Relaxed structures from a DFT study of these cases:
- tricarbonyl(trimethylenemethane)ruthenium adsorbed on a full inhibitor layer of ethanol (bound by EtOH → C2H5O* + ½ H2; 5.4 per nm²) on bare Co(0001)
- the reaction Ru(tmm)(CO)3 → C7H5O3Ru* + H* (by C-H scission; Ru(tmm)(CO)3 = tricarbonyl(trimethylenemethane)ruthenium) at a full inhibitor layer of ethanol (bound by EtOH → C2H5O* + ½ H2; 5.4 per nm²) on bare Co(0001)
- the reaction Ru(tmm)(CO)3 → Ru(tmm)(CO)2* + CO* (Ru(tmm)(CO)3 = tricarbonyl(trimethylenemethane)ruthenium) at a full inhibitor layer of ethanol (bound by EtOH → C2H5O* + ½ H2; 5.4 per nm²) on bare Co(0001)
- tricarbonyl(trimethylenemethane)ruthenium adsorbed on a full inhibitor layer of ethanol (bound by EtOH → C2H5O* + ½ H2; 5.4 per nm²), less one molecule per cell, on bare Co(0001)
- the reaction Ru(tmm)(CO)3 → C7H5O3Ru* + H* (by C-H scission; Ru(tmm)(CO)3 = tricarbonyl(trimethylenemethane)ruthenium) at a full inhibitor layer of ethanol (bound by EtOH → C2H5O* + ½ H2; 5.4 per nm²), less one molecule per cell, on bare Co(0001)
- the reaction Ru(tmm)(CO)3 → Ru(tmm)(CO)2* + CO* (Ru(tmm)(CO)3 = tricarbonyl(trimethylenemethane)ruthenium) at a full inhibitor layer of ethanol (bound by EtOH → C2H5O* + ½ H2; 5.4 per nm²), less one molecule per cell, on bare Co(0001)

They can include metastable forms and reference structures, such as a clean host or a free molecule. Learned potentials proposed many of the starting structures, and made any amorphous part.

A slab (C14Co112H35O7, net moment 202.5 μB), relaxed in r2SCAN+rVV10 with the first 56 atoms held:
168
Lattice="13.0347 0 0 -6.5174 11.2884 0 0 0 25" pbc="T T F"
Co 3.724 0.537 6
Co 10.242 0.537 6
Co -0.466 1.344 6
Co 6.052 1.344 6
Co 1.862 2.15 6
Co 8.38 2.15 6
Co 4.19 2.957 6
Co 10.707 2.957 6
Co 0 3.763 6
Co 6.517 3.763 6
Co 2.328 4.569 6
Co 8.845 4.569 6
Co -1.862 5.375 6
Co 4.655 5.375 6
Co 0.465 6.182 6
Co 6.983 6.182 6
Co -3.724 6.988 6
Co 2.793 6.988 6
Co -1.397 7.794 6
Co 5.121 7.794 6
Co 0.931 8.601 6
Co 7.448 8.601 6
Co -3.259 9.407 6
Co 3.259 9.407 6
Co -0.931 10.213 6
Co 5.586 10.213 6
Co -5.121 11.02 6
Co 1.397 11.02 6
Co 5.121 0.269 8.001
Co 11.638 0.269 8.001
Co 0.931 1.075 8.001
Co 7.448 1.075 8.001
Co 3.259 1.881 8.001
Co 9.776 1.881 8.001
Co -0.931 2.688 8.001
Co 5.586 2.688 8.001
Co 1.397 3.494 8.001
Co 7.914 3.494 8.001
Co 3.724 4.3 8.001
Co 10.242 4.3 8.001
Co -0.465 5.107 8.001
Co 6.052 5.107 8.001
Co 1.862 5.913 8.001
Co 8.38 5.913 8.001
Co -2.328 6.719 8.001
Co 4.19 6.719 8.001
Co 0 7.526 8.001
Co 6.517 7.526 8.001
Co -4.19 8.332 8.001
Co 2.328 8.332 8.001
Co -1.862 9.138 8.001
Co 4.655 9.138 8.001
Co 0.466 9.945 8.001
Co 6.983 9.945 8.001
Co -3.724 10.751 8.001
Co 2.793 10.751 8.001
Co 3.715 0.557 10.035
Co 6.062 1.355 10.011
Co 8.4 2.155 10.048
Co 6.534 3.776 10.007
Co 8.873 4.588 10.044
Co 4.646 5.389 10.027
Co 0.461 6.208 10.035
Co 2.819 6.997 10.046
Co -3.249 9.415 10.043
Co -5.108 11.029 10.047
Co 1.409 11.025 10.035
Co 10.259 0.557 10.068
Co -0.453 1.339 10.063
Co 1.869 2.154 10.117
Co 4.199 2.968 10.087
Co 10.722 2.964 10.063
Co 0.03 3.777 10.05
Co 2.34 4.56 10.081
Co -1.848 5.375 10.05
Co 6.993 6.195 10.062
Co -3.704 6.99 10.088
Co -1.384 7.806 10.097
Co 5.147 7.797 10.092
Co 0.955 8.609 10.072
Co 7.465 8.612 10.092
Co 3.284 9.434 10.074
Co -0.921 10.219 10.065
Co 5.59 10.229 10.068
Co 5.105 0.324 11.926
Co 7.41 1.09 11.933
Co -0.883 2.7 11.938
Co 5.647 2.705 11.946
Co 7.913 3.524 11.94
Co 5.998 5.081 11.925
Co 1.832 5.931 11.912
Co 11.618 0.276 12.046
Co 0.891 1.106 12.04
Co 9.742 1.957 12.035
Co 10.214 4.273 12.035
Co -0.397 5.106 12.022
Co 8.33 5.876 12.027
Co -2.305 6.753 12.013
Co -4.129 8.309 12.046
Co 2.395 8.328 11.989
Co 6.933 9.937 12.006
Co 0.481 9.963 12.038
Co -3.656 10.739 12.016
Co 2.715 10.761 12.011
Co 3.313 1.904 12.058
Co 1.406 3.505 12.132
Co 3.738 4.323 12.09
Co 4.205 6.7 12.079
Co 6.58 7.521 12.077
Co 0.059 7.573 12.059
Co 4.701 9.116 12.051
Co -1.848 9.166 12.066
O 10.156 0.562 13.4
O -1.835 5.38 13.37
O -5.09 10.991 13.361
O 2.865 3.197 13.477
O 8 7.204 13.466
O 3.692 8.104 13.467
O -0.469 8.98 13.481
H 1.705 6.771 14.667
H 7.864 0.312 14.779
C 9.991 0.618 14.815
H 8.341 2.008 14.807
H -1.072 3.275 14.763
C -1.688 5.328 14.784
C 3.293 8.211 14.829
C -0.527 9.484 14.813
H -0.646 10.574 14.752
C -5.027 10.857 14.774
C 3.124 3.176 14.882
H 5.83 6.653 14.91
C 7.96 6.887 14.858
H 2.626 9.078 14.916
H -0.712 5.762 15.037
H 8.176 5.818 14.972
H -2.6 9.026 15.015
H -4.699 9.836 15.002
H 5.917 10.45 14.987
H 2.256 0.259 15.149
H -0.18 0.864 15.141
H 3.582 2.211 15.127
H 10.235 3.52 15.068
H 3.864 3.954 15.1
C 8.586 1.017 15.198
H 10.715 1.334 15.211
H -2.467 5.952 15.232
H 3.257 6.095 15.186
H 3.723 10.923 15.224
C -1.801 3.907 15.28
C 2.591 6.954 15.287
H 6.394 8.283 15.307
H 0.432 9.272 15.304
H 1.137 2.593 15.449
H 1.386 4.34 15.367
C 6.606 7.22 15.434
H -4.281 7.452 15.361
H 4.182 8.404 15.44
C -6.374 11.14 15.39
C -1.677 8.881 15.583
C 1.848 3.394 15.657
H -1.527 7.814 15.742
H 8.481 1.028 16.286
H 2.281 7.041 16.332
H -1.615 3.855 16.356
H 6.567 6.976 16.499
H -6.338 11.034 16.478
H -1.778 9.369 16.556
H 2.05 3.413 16.731
